Relaxed crystal structures

Co3PtCu2 (P-3m1), relaxed in r2SCAN:
{"group": "P-3m1", "cell": {"a": 5.15, "c": 12.454}, "sites": [["Cu", "2d", "1/3", "2/3", 0.087], ["Cu", "6i", 0.8346, 0.1654, 0.0807], ["Pt", "2d", "2/3", "1/3", 0.2501], ["Co", "6i", 0.1597, 0.8403, 0.2538], ["Pt", "2d", "1/3", "2/3", 0.4203], ["Co", "6i", 0.8435, 0.1565, 0.4143]]}

Co3PtCu2 (P-3m1), relaxed in r2SCAN:
{"group": "P-3m1", "cell": {"a": 5.159, "c": 24.735}, "sites": [["Cu", "2d", "1/3", "2/3", 0.041], ["Cu", "6i", 0.8334, 0.1666, 0.0412], ["Cu", "2c", 0, 0, 0.1234], ["Cu", "6i", 0.4971, 0.5029, 0.1233], ["Pt", "2d", "2/3", "1/3", 0.2077], ["Co", "6i", 0.1591, 0.8409, 0.2093], ["Pt", "2d", "1/3", "2/3", 0.2922], ["Co", "6i", 0.8425, 0.1575, 0.2908], ["Pt", "2d", "2/3", "1/3", 0.3745], ["Co", "6i", 0.1568, 0.8432, 0.375], ["Pt", "2d", "1/3", "2/3", 0.4582], ["Co", "6i", 0.8423, 0.1577, 0.4584]]}

Co15Pt5Cu7Ge (P-3m1), relaxed in r2SCAN:
{"group": "P-3m1", "cell": {"a": 5.177, "c": 28.984}, "sites": [["Ge", "2d", "1/3", "2/3", 0.038], ["Cu", "6i", 0.8342, 0.1658, 0.0363], ["Cu", "2c", 0, 0, 0.1083], ["Cu", "6i", 0.4988, 0.5012, 0.108], ["Pt", "2d", "2/3", "1/3", 0.1802], ["Co", "6i", 0.1582, 0.8418, 0.1814], ["Pt", "2d", "1/3", "2/3", 0.252], ["Co", "6i", 0.8428, 0.1572, 0.2508], ["Pt", "2d", "2/3", "1/3", 0.322], ["Co", "6i", 0.1564, 0.8436, 0.3226], ["Pt", "2d", "1/3", "2/3", 0.3934], ["Co", "6i", 0.8425, 0.1575, 0.3936], ["Pt", "2d", "2/3", "1/3", 0.4646], ["Co", "6i", 0.157, 0.843, 0.4643]]}

Co15Pt5Cu3Ge (P-3m1), relaxed in r2SCAN:
{"group": "P-3m1", "cell": {"a": 5.189, "c": 24.826}, "sites": [["Ge", "2d", "1/3", "2/3", 0.0457], ["Cu", "6i", 0.8358, 0.1642, 0.0415], ["Pt", "2d", "2/3", "1/3", 0.1276], ["Co", "6i", 0.1592, 0.8408, 0.1285], ["Pt", "2d", "1/3", "2/3", 0.211], ["Co", "6i", 0.8429, 0.1571, 0.2096], ["Pt", "2d", "2/3", "1/3", 0.2924], ["Co", "6i", 0.1564, 0.8436, 0.2932], ["Pt", "2d", "1/3", "2/3", 0.3758], ["Co", "6i", 0.8427, 0.1573, 0.3757], ["Pt", "2d", "2/3", "1/3", 0.4587], ["Co", "6i", 0.1568, 0.8432, 0.4586]]}

Co15Pt5Cu3Ga (P-3m1), relaxed in r2SCAN:
{"group": "P-3m1", "cell": {"a": 5.183, "c": 24.843}, "sites": [["Ga", "2d", "1/3", "2/3", 0.0458], ["Cu", "6i", 0.8356, 0.1644, 0.0413], ["Pt", "2d", "2/3", "1/3", 0.1273], ["Co", "6i", 0.1588, 0.8412, 0.1286], ["Pt", "2d", "1/3", "2/3", 0.211], ["Co", "6i", 0.8426, 0.1574, 0.2097], ["Pt", "2d", "2/3", "1/3", 0.2925], ["Co", "6i", 0.1566, 0.8434, 0.2933], ["Pt", "2d", "1/3", "2/3", 0.3759], ["Co", "6i", 0.8427, 0.1573, 0.3758], ["Pt", "2d", "2/3", "1/3", 0.4586], ["Co", "6i", 0.1569, 0.8431, 0.4586]]}

Co18Pt6Cu3Si (P-3m1), relaxed in r2SCAN:
{"group": "P-3m1", "cell": {"a": 5.179, "c": 28.839}, "sites": [["Si", "2d", "1/3", "2/3", 0.0387], ["Cu", "6i", 0.8333, 0.1667, 0.0343], ["Pt", "2d", "2/3", "1/3", 0.1086], ["Co", "6i", 0.1623, 0.8377, 0.1077], ["Pt", "2d", "1/3", "2/3", 0.1795], ["Co", "6i", 0.8436, 0.1564, 0.1783], ["Pt", "2d", "2/3", "1/3", 0.2495], ["Co", "6i", 0.1567, 0.8433, 0.2504], ["Pt", "2d", "1/3", "2/3", 0.3216], ["Co", "6i", 0.8425, 0.1575, 0.3214], ["Pt", "2d", "2/3", "1/3", 0.3929], ["Co", "6i", 0.1568, 0.8432, 0.3929], ["Pt", "2d", "1/3", "2/3", 0.4642], ["Co", "6i", 0.843, 0.157, 0.4644]]}

Co31Pt9Cu6Ge2 (P3m1), relaxed in r2SCAN:
{"group": "P3m1", "cell": {"a": 5.171, "c": 24.801}, "sites": [["Ge", "1b", "1/3", "2/3", 0.0439], ["Cu", "3d", 0.8334, 0.1666, 0.0418], ["Co", "1c", "2/3", "1/3", 0.1276], ["Co", "3d", 0.1626, 0.8374, 0.1255], ["Pt", "1b", "1/3", "2/3", 0.2075], ["Co", "3d", 0.839, 0.161, 0.2052], ["Pt", "1c", "2/3", "1/3", 0.2892], ["Co", "3d", 0.1571, 0.8429, 0.2906], ["Pt", "1b", "1/3", "2/3", 0.373], ["Co", "3d", 0.8422, 0.1578, 0.373], ["Pt", "1c", "2/3", "1/3", 0.4561], ["Co", "3d", 0.157, 0.843, 0.4562], ["Pt", "1b", "1/3", "2/3", 0.5392], ["Co", "3d", 0.8429, 0.1571, 0.5393], ["Pt", "1c", "2/3", "1/3", 0.6223], ["Co", "3d", 0.1575, 0.8425, 0.6225], ["Pt", "1b", "1/3", "2/3", 0.7061], ["Co", "3d", 0.8432, 0.1568, 0.7052], ["Pt", "1c", "2/3", "1/3", 0.7878], ["Co", "3d", 0.1573, 0.8427, 0.7892], ["Pt", "1b", "1/3", "2/3", 0.8713], ["Co", "3d", 0.8404, 0.1596, 0.8706], ["Ge", "1c", "2/3", "1/3", 0.9541], ["Cu", "3d", 0.1641, 0.8359, 0.9578]]}

Co31Pt9Cu6Ge2 (Cm), relaxed in r2SCAN:
{"group": "Cm", "cell": {"a": 8.939, "b": 5.156, "c": 24.874, "beta": 89.86}, "sites": [["Pt", "2a", 0.8333, 0, 0.045], ["Cu", "2a", 0.3357, 0, 0.0446], ["Cu", "4b", 0.5829, 0.2534, 0.0433], ["Ge", "2a", 0.6689, 0, 0.1273], ["Co", "2a", 0.1693, 0, 0.131], ["Co", "4b", 0.922, 0.2563, 0.1313], ["Co", "2a", 0.3363, 0, 0.21], ["Co", "2a", 0.841, 0, 0.209], ["Co", "4b", 0.5856, 0.2554, 0.2094], ["Pt", "2a", 0.6706, 0, 0.292], ["Co", "2a", 0.1635, 0, 0.2892], ["Co", "4b", 0.9235, 0.2404, 0.2889], ["Pt", "2a", 0.3363, 0, 0.3726], ["Co", "2a", 0.8465, 0, 0.374], ["Co", "4b", 0.5813, 0.2648, 0.3739], ["Pt", "2a", 0.6692, 0, 0.4566], ["Co", "2a", 0.1599, 0, 0.456], ["Co", "4b", 0.9237, 0.2364, 0.4559], ["Pt", "2a", 0.3351, 0, 0.539], ["Co", "2a", 0.8446, 0, 0.5396], ["Co", "4b", 0.5805, 0.264, 0.5396], ["Pt", "2a", 0.668, 0, 0.6229], ["Co", "2a", 0.1586, 0, 0.6219], ["Co", "4b", 0.9226, 0.2364, 0.6219], ["Pt", "2a", 0.3341, 0, 0.7053], ["Co", "2a", 0.8447, 0, 0.7052], ["Co", "4b", 0.579, 0.2656, 0.7055], ["Pt", "2a", 0.6675, 0, 0.7871], ["Co", "2a", 0.1607, 0, 0.7888], ["Co", "4b", 0.9201, 0.241, 0.7887], ["Ge", "2a", 0.3354, 0, 0.8724], ["Co", "2a", 0.838, 0, 0.8708], ["Co", "4b", 0.5809, 0.2513, 0.8705], ["Pt", "2a", 0.1716, 0, 0.9566], ["Cu", "2a", 0.6692, 0, 0.9563], ["Cu", "4b", 0.9216, 0.2467, 0.9581]]}
